Relaxed structures: Hg0.6875Zn0.3125S/Hg0.0625Mg0.9375S on GaAs(110)

Each layer is strained to the substrate's lattice, and an alloy is one quasirandom cell.

Bulk Hg0.6875Zn0.3125S, strained in its (110) plane (11 Hg, 16 S and 5 Zn atoms), relaxed in r2SCAN+rVV10:
32
Lattice="7.9917 0 0 0 11.302 0 0 0 8.235" pbc="T T T"
S 2.009 9.708 0.896
S 5.999 4.232 1.046
S 1.988 4.257 1.029
Hg 4.006 5.832 0.981
Hg 7.981 5.81 0.975
S 5.97 9.579 1.03
Hg 4.042 11.225 1.008
Hg 7.943 11.223 1.022
S 3.988 1.319 3.096
Hg 1.957 2.847 3.138
S 7.876 7.182 3.079
Hg 2.035 8.535 3.145
Zn 5.978 8.477 3.122
S 7.987 1.202 3.24
Hg 6.023 2.841 3.158
S 4.12 7.082 3.224
S 2.131 4.415 5.143
S 6.124 9.719 5.143
S 5.87 4.389 5.164
Hg 0 5.778 5.166
Zn 4.019 5.788 5.167
Hg 4.058 11.171 5.161
Zn 7.96 11.177 5.174
S 1.88 9.859 5.298
S 7.963 1.244 7.065
Hg 1.947 2.855 7.148
S 3.994 7.198 7.051
S 3.992 1.363 7.194
Hg 6.018 2.869 7.169
S 0.001 7.291 7.189
Zn 2.014 8.486 7.17
Zn 5.977 8.482 7.17

Bulk Hg0.0625Mg0.9375S, strained in its (110) plane (Hg0.0625Mg0.9375S), relaxed in r2SCAN+rVV10:
{"group": "Pm", "cell": {"a": 8.025, "b": 7.992, "c": 11.302, "beta": 90.0}, "sites": [["Hg", "1a", 0.875, 0, 0.0002], ["Mg", "1a", 0.375, 0, 0.0026], ["Mg", "1a", 0.375, 0, 0.4983], ["Mg", "1a", 0.8751, 0, 0.5011], ["Mg", "1b", 0.375, 0.5, 0.4983], ["Mg", "1b", 0.375, 0.5, 0.9983], ["Mg", "1b", 0.8749, 0.5, 0.5016], ["Mg", "1b", 0.875, 0.5, 0.9977], ["Mg", "2c", 0.1275, 0.2507, 0.7478], ["Mg", "2c", 0.1276, 0.2503, 0.252], ["Mg", "2c", 0.6224, 0.2504, 0.2519], ["Mg", "2c", 0.6226, 0.2507, 0.7477], ["S", "1a", 0.1244, 0, 0.3756], ["S", "1a", 0.1358, 0, 0.8699], ["S", "1a", 0.6143, 0, 0.8699], ["S", "1a", 0.6256, 0, 0.3757], ["S", "1b", 0.1247, 0.5, 0.3768], ["S", "1b", 0.1254, 0.5, 0.8739], ["S", "1b", 0.6246, 0.5, 0.8739], ["S", "1b", 0.6252, 0.5, 0.3768], ["S", "2c", 0.375, 0.2511, 0.1255], ["S", "2c", 0.375, 0.2504, 0.6223], ["S", "2c", 0.875, 0.2604, 0.1315], ["S", "2c", 0.875, 0.2497, 0.626]]}

A superlattice of the two layers (24 Hg, 30 Mg, 64 S and 10 Zn atoms), relaxed in r2SCAN:
128
Lattice="7.9917 0 0 0 11.302 0 0 0 32.5207" pbc="T T T"
Hg 4.032 0.019 0.908
Hg 7.968 5.736 0.903
S 1.994 9.79 0.937
S 5.992 4.131 0.954
S 1.997 4.184 0.975
Hg 7.942 0.014 1.105
Hg 4.018 5.757 1.075
S 5.972 9.675 1.154
S 7.878 7.143 3.006
S 3.986 1.319 3.083
Hg 1.969 2.87 3.147
Hg 2.026 8.537 3.139
Hg 6.001 2.869 3.153
Zn 5.997 8.481 3.174
S 7.984 1.256 3.332
S 4.125 7.084 3.251
Hg 0.008 5.799 5.144
Hg 4.059 11.165 5.148
S 2.135 4.416 5.166
S 5.878 4.393 5.177
Zn 4.021 5.785 5.195
S 6.136 9.712 5.188
Zn 7.968 11.179 5.222
S 1.88 9.841 5.313
S 7.964 1.249 7.107
S 4 7.19 7.084
S 3.999 1.34 7.209
Hg 1.957 2.844 7.172
Hg 6.009 2.875 7.195
S 0.007 7.265 7.215
Zn 2.016 8.475 7.195
Zn 5.986 8.469 7.204
S 2.02 9.693 9.167
S 1.998 4.246 9.292
S 6.004 4.219 9.322
Hg 4.014 5.824 9.256
Hg 7.989 5.804 9.266
S 5.977 9.572 9.295
Hg 4.05 11.228 9.287
Hg 7.956 11.204 9.281
S 3.989 1.292 11.403
Hg 1.966 2.839 11.405
Hg 6.013 2.834 11.45
S 7.879 7.157 11.388
Hg 2.03 8.536 11.429
Zn 5.987 8.467 11.383
S 7.99 1.202 11.486
S 4.122 7.085 11.495
S 2.13 4.422 13.402
Zn 4.021 5.792 13.438
S 6.128 9.72 13.395
Zn 7.964 11.185 13.42
S 5.87 4.381 13.458
Hg 7.987 5.801 13.523
Hg 4.053 11.174 13.505
S 1.871 9.843 13.601
S 7.965 1.317 15.263
Hg 1.975 2.89 15.428
S 3.994 7.153 15.358
Zn 5.979 8.475 15.397
Hg 5.98 2.895 15.513
Zn 2.009 8.471 15.481
S 3.982 1.341 15.567
S 7.988 7.241 15.604
Mg 3.988 5.757 17.399
S 2.087 9.745 17.44
S 5.904 9.745 17.373
Hg 0.003 11.218 17.409
S 1.998 4.351 17.534
Mg 0.002 5.733 17.519
Mg 3.996 11.241 17.516
S 5.986 4.37 17.579
S 3.996 1.402 19.466
S 0.001 1.457 19.469
Mg 2.014 2.839 19.451
Mg 5.978 2.834 19.471
S 3.996 7.065 19.471
S 7.988 7.089 19.538
Mg 2.002 8.452 19.504
Mg 5.987 8.463 19.461
Mg 7.99 0.001 21.435
Mg 3.998 5.638 21.448
S 5.991 9.899 21.446
Mg 3.996 0.008 21.474
S 2.004 4.233 21.463
S 5.988 4.232 21.474
Mg 7.99 5.628 21.485
S 1.999 9.906 21.464
S 0 1.472 23.379
S 3.997 7.046 23.444
Mg 2.002 8.458 23.436
Mg 5.99 8.463 23.435
S 3.997 1.416 23.467
Mg 2.014 2.841 23.468
Mg 5.979 2.838 23.472
S 7.991 7.062 23.461
Mg 3.997 0.007 25.454
S 1.999 4.244 25.468
S 5.992 4.245 25.465
Mg 3.996 5.662 25.461
Mg 7.99 5.653 25.452
S 2.081 9.812 25.457
S 5.91 9.806 25.473
Hg 7.99 11.295 25.475
S 3.995 1.421 27.436
S 7.989 7.06 27.443
Mg 2.012 2.845 27.473
Mg 5.977 2.843 27.463
S 3.995 7.036 27.484
Mg 2.002 8.448 27.473
Mg 5.986 8.455 27.509
S 7.99 1.478 27.566
Mg 7.988 5.631 29.419
S 1.998 9.898 29.437
Mg 3.994 11.29 29.413
S 1.995 4.238 29.485
S 5.991 4.241 29.467
Mg 3.994 5.634 29.485
S 5.987 9.893 29.498
Mg 7.988 11.286 29.496
S 7.978 7.144 31.319
S 3.992 1.457 31.351
Mg 6 2.813 31.445
S 3.999 7.111 31.425
Mg 2 8.481 31.426
S 7.985 1.416 31.477
Mg 1.983 2.821 31.482
Mg 5.982 8.504 31.524
